Relaxed structures: Fd-3m Y2Ti2O7(110) on F-43m BeTe(110)

1 cell of Y2Ti2O7(110) on 3 of BeTe(110), with [1-10] along [1-1-2]; the film is strained by −3.0% and −3.0% in the plane and +2.6% along its normal. The learned potential PET-MAD placed the film on the substrate, for up to three pairs of terminations. DFT then relaxed up to 6 Å on each side of the interface, with the rest of the substrate held and the rest of the film rigid, and the same atoms of each slab alone.

The interface (30 Be, 84 O, 30 Te, 24 Ti and 24 Y atoms), relaxed in r2SCAN+rVV10:
192
Lattice="3.9915 5.6448 0 -7.983 5.6448 0 0 0 56" pbc="T T F"
Te 0.005 1.301 6.878
Te -3.986 6.946 6.878
Te 0.005 6.946 6.878
Be -1.99 2.413 7.519
Be -5.982 8.058 7.519
Be -1.99 8.058 7.519
Be 0.002 0.013 8.959
Te -5.985 4.237 9.042
Te -1.993 4.237 9.042
Te 1.998 4.237 9.042
Be -3.989 5.658 8.959
Be 0.002 5.658 8.959
Te 0.002 1.399 11.006
Be -1.994 2.812 11.032
Te -3.989 7.044 11.006
Te 0.002 7.044 11.006
Be -5.985 8.457 11.032
Be -1.994 8.457 11.032
Be 0 0 13.002
Te -5.987 4.234 13.002
Te -1.996 4.234 13.002
Te 1.996 4.234 13.002
Be -3.991 5.645 13.002
Be 0 5.645 13.002
Te 0 1.411 14.998
Be -1.996 2.822 14.998
Be 1.996 2.822 14.998
Te -3.991 7.056 14.998
Te 0 7.056 14.998
Be -1.996 8.467 14.998
Be 0 0 16.994
Te -5.987 4.234 16.994
Te -1.996 4.234 16.994
Te 1.996 4.234 16.994
Be -3.991 5.645 16.994
Be 0 5.645 16.994
Te 0 1.411 18.99
Be -1.996 2.822 18.99
Be 1.996 2.822 18.99
Te -3.991 7.056 18.99
Te 0 7.056 18.99
Be -1.996 8.467 18.99
Te 1.993 4.252 20.922
Be 0.006 0.013 21.035
Te -1.966 4.226 20.974
Be -3.97 5.616 20.953
Be 0.005 5.667 20.993
Te -1.997 9.876 21.013
Be -6.026 8.398 22.788
Te -3.99 7.076 22.927
Be -1.943 2.807 22.959
Te 0.037 7.094 22.984
Be -1.961 8.493 23.049
Te 0.013 1.343 23.134
Be -4.089 5.315 24.501
Te 2.021 4.091 24.764
Te -2.006 4.309 24.902
Be 0.013 5.628 24.944
Te -1.906 9.657 25.232
Be -3.885 11.019 25.475
O 0.106 6.005 26.45
O -0.112 0.433 26.851
Y 0.201 2.786 26.982
O -1.938 2.192 27.106
Ti 1.83 6.055 27.188
O 1.944 4.155 27.729
O -6.098 7.297 28.191
Y -1.213 5.994 28.275
O -3.359 5.354 28.719
O -3.429 9.598 28.652
O -0.79 3.861 28.752
Ti -7.026 5.773 28.803
O -1.017 8.034 28.772
Y -2.982 3.034 28.877
O 1.088 6.274 28.893
Ti -5.083 8.778 28.87
O -0.296 0.888 29.817
O 2.061 3.905 30.347
O -5.932 5.407 30.271
O -4.185 7.744 30.32
Ti -3.947 5.843 30.391
Y -2.033 8.655 30.513
Y -0.167 3.283 30.742
Ti 1.931 5.9 30.68
O -2.173 6.273 30.915
O -2.188 2.125 30.966
O -3.854 4.027 30.973
O 0.271 5.465 31.236
O 0.893 2.365 32.431
O 2.735 5.479 32.372
Y -4.995 8.636 32.403
O -2.972 9.364 32.433
Ti -3.088 3.091 32.47
O -1.431 4.042 32.476
Ti -1.105 5.935 32.467
O -4.655 6.324 32.477
O -0.721 7.781 32.452
Y -6.906 5.861 32.569
O -2.221 2.129 33.956
O -3.855 4.016 33.954
O 0.12 5.443 33.954
O -2.201 6.346 33.958
Y -0.046 3.074 34.279
Ti -4.034 5.892 34.281
Ti 1.951 5.895 34.278
Y -2.041 8.716 34.281
O -0.207 0.703 34.605
O 2.133 4.017 34.606
O -5.867 5.443 34.606
O -4.217 7.771 34.608
O 1.302 2.119 36.109
Y -3.038 3.07 36.108
O -1.005 3.751 36.109
O -3.402 5.448 36.108
Ti -7.029 5.896 36.107
Y -1.041 5.894 36.108
O 1.32 6.339 36.108
O -1.08 8.039 36.108
Ti -5.035 8.718 36.106
O -3.39 9.673 36.106
O -0.205 0.701 37.613
O 2.132 4.016 37.609
O -5.868 5.443 37.609
O -4.217 7.774 37.611
Y -0.045 3.071 37.936
Ti -4.036 5.895 37.933
Ti 1.954 5.892 37.936
Y -2.042 8.718 37.934
O -2.221 2.127 38.263
O -3.854 4.017 38.261
O 0.12 5.443 38.261
O -2.202 6.348 38.26
O 0.916 2.394 39.763
Ti -3.039 3.073 39.761
O -1.394 4.028 39.761
O 2.585 5.448 39.763
Y -7.028 5.894 39.764
Ti -1.042 5.896 39.762
O -4.667 6.339 39.763
O -0.694 7.764 39.764
Y -5.034 8.715 39.763
O -3.001 9.396 39.764
O -2.221 2.129 41.266
O -3.855 4.016 41.264
O 0.12 5.443 41.264
O -2.201 6.346 41.268
Y -0.046 3.074 41.59
Ti -4.034 5.892 41.591
Ti 1.951 5.895 41.588
Y -2.041 8.716 41.591
O -0.207 0.703 41.915
O 2.133 4.017 41.916
O -5.867 5.443 41.916
O -4.217 7.771 41.918
O 1.316 2.111 43.41
Y -2.955 2.953 43.446
Ti -7.092 5.936 43.403
Y -0.902 5.855 43.441
O 1.346 6.325 43.407
O -1.041 8.009 43.39
Ti -5.093 8.762 43.403
O -3.386 9.67 43.384
O -0.948 3.711 43.469
O -3.332 5.397 43.459
O -0.192 0.653 44.922
O 2.186 4.018 44.922
O -5.825 5.445 44.866
O -4.208 7.732 44.864
Y -2.16 8.801 45.046
Ti -4.042 5.9 45.111
Y -0.031 3.065 45.431
Ti 2.03 5.839 45.539
O -2.162 2.102 45.627
O -3.933 3.934 45.63
O 0.164 5.398 45.624
O -2.155 6.452 45.632
O -4.648 6.33 47.002
O 1.024 2.317 47.12
Ti -3.051 3.189 47.051
Y -6.974 5.853 47.113
Ti -1.156 5.873 47.052
Y -4.976 8.681 47.117
O -2.778 9.239 47.051
O -1.367 4.011 47.183
O 2.771 5.318 47.157
O -0.131 7.37 47.569
O -3.783 4.053 48.542
O -2.214 6.276 48.543
Ti -4.217 6.026 48.729
Y -1.829 8.574 48.804
O -5.923 5.331 49.107
O -4.134 7.863 49.11

The strained slab of Fd-3m Y2Ti2O7(110) alone (84 O, 24 Ti and 24 Y atoms), relaxed in r2SCAN+rVV10:
132
Lattice="3.9915 5.6448 0 -7.983 5.6448 0 0 0 35.84" pbc="T T F"
O -2.12 2.207 6.758
O 0.084 5.325 6.761
Y 0.195 2.911 7.051
Ti 1.789 6.015 7.129
O -0.2 0.628 7.33
O 2.215 4.042 7.33
O -6.102 7.362 8.287
Y -2.957 3.025 8.738
O -3.192 5.304 8.71
Y -0.962 5.842 8.75
O -0.95 7.952 8.747
O -3.345 9.646 8.691
O -0.764 3.586 8.809
Ti -7.12 5.86 8.81
Ti -5.025 8.822 8.811
O 1.359 6.321 8.859
O -0.143 0.801 10.226
O 2.069 3.928 10.227
O -5.81 5.388 10.239
O -4.143 7.745 10.241
Ti -3.936 5.829 10.333
Y -2.001 8.699 10.437
Ti 1.97 5.887 10.743
Y -0.14 3.143 10.809
O -3.79 4.007 10.94
O -2.169 6.301 10.94
O -2.195 2.076 10.995
O 0.181 5.438 10.992
O 2.675 5.388 12.398
Y -6.87 5.845 12.423
O -4.621 6.313 12.448
Y -4.927 8.588 12.409
O -2.923 9.347 12.393
O 0.977 2.356 12.469
Ti -3.075 3.104 12.453
O -1.373 4.017 12.47
Ti -1.08 5.925 12.454
O -0.667 7.751 12.451
O -2.2 2.119 13.942
O -3.834 4.006 13.94
O 0.141 5.433 13.94
O -2.18 6.336 13.944
Y -0.025 3.064 14.266
Ti -4.013 5.883 14.267
Ti 1.972 5.886 14.264
Y -2.02 8.706 14.267
O -0.186 0.693 14.591
O 2.154 4.007 14.592
O -5.846 5.433 14.592
O -4.196 7.762 14.594
O 1.323 2.11 16.095
Y -3.017 3.061 16.094
O -0.984 3.741 16.095
O -3.381 5.438 16.094
Ti -7.008 5.886 16.093
Y -1.02 5.884 16.095
O 1.341 6.329 16.094
O -1.059 8.029 16.094
Ti -5.014 8.708 16.093
O -3.369 9.663 16.092
O -0.184 0.691 17.599
O 2.153 4.006 17.595
O -5.846 5.433 17.595
O -4.196 7.764 17.597
Y -0.024 3.061 17.922
Ti -4.015 5.886 17.919
Ti 1.975 5.883 17.922
Y -2.021 8.709 17.921
O -2.2 2.117 18.249
O -3.833 4.007 18.247
O 0.141 5.433 18.248
O -2.181 6.338 18.246
O 0.937 2.384 19.749
Ti -3.018 3.063 19.748
O -1.373 4.018 19.747
O 2.606 5.438 19.749
Y -7.007 5.884 19.75
Ti -1.021 5.886 19.748
O -4.646 6.329 19.749
Y -5.013 8.705 19.75
O -0.673 7.755 19.75
O -2.98 9.386 19.75
O -3.834 4.006 21.25
O -2.2 2.119 21.252
O 0.141 5.433 21.25
O -2.18 6.336 21.254
Y -0.025 3.064 21.576
Ti -4.013 5.883 21.577
Ti 1.972 5.886 21.574
Y -2.02 8.706 21.577
O -0.186 0.693 21.901
O 2.154 4.007 21.902
O -5.846 5.433 21.903
O -4.196 7.762 21.904
O 1.337 2.101 23.396
Y -2.934 2.943 23.432
O -3.311 5.387 23.445
Y -0.881 5.846 23.427
Ti -7.071 5.926 23.389
O 1.367 6.316 23.393
O -1.02 8 23.377
Ti -5.072 8.752 23.389
O -3.365 9.66 23.37
O -0.927 3.701 23.456
O -0.17 0.643 24.908
O 2.207 4.008 24.908
O -5.804 5.436 24.852
O -4.187 7.722 24.851
Y -2.139 8.791 25.032
Ti -4.021 5.89 25.097
Y -0.009 3.056 25.417
Ti 2.051 5.829 25.525
O -2.141 2.092 25.613
O -3.912 3.924 25.616
O 0.185 5.388 25.61
O -2.134 6.442 25.618
Ti -3.03 3.179 27.037
Ti -1.135 5.863 27.038
O -4.627 6.321 26.988
O -2.757 9.229 27.038
O 1.045 2.307 27.107
O 2.792 5.308 27.143
Y -6.952 5.843 27.099
Y -4.955 8.672 27.104
O -1.346 4.002 27.169
O -0.11 7.36 27.555
O -3.762 4.043 28.528
O -2.193 6.266 28.53
Ti -4.196 6.016 28.715
Y -1.808 8.565 28.79
O -5.902 5.322 29.093
O -4.113 7.854 29.096
